Relaxed structures: SrBF4I

In SrBF4I, every Sr atom was replaced by Ba or Pb. Each began in the structure of SrBF4I, and the atoms and the lattice relaxed within its symmetry.

SrBF4I (F-43m), unstable to distortion according to a learned potential, relaxed in PBE (GPAW):
{"group": "F-43m", "cell": {"a": 8.013}, "sites": [["B", "4d", 0.25, 0.25, 0.75], ["F", "16e", 0.1475, 0.1475, 0.8525], ["I", "4b", 0, 0, 0.5], ["Sr", "4c", 0.25, 0.25, 0.25]]}

BaBF4I (F-43m), held on the lattice of SrBF4I, relaxed in PBE (GPAW):
{"group": "F-43m", "cell": {"a": 8.012}, "sites": [["B", "4d", 0.25, 0.25, 0.75], ["Ba", "4c", 0.25, 0.25, 0.25], ["F", "16e", 0.1476, 0.1476, 0.8524], ["I", "4b", 0, 0, 0.5]]}
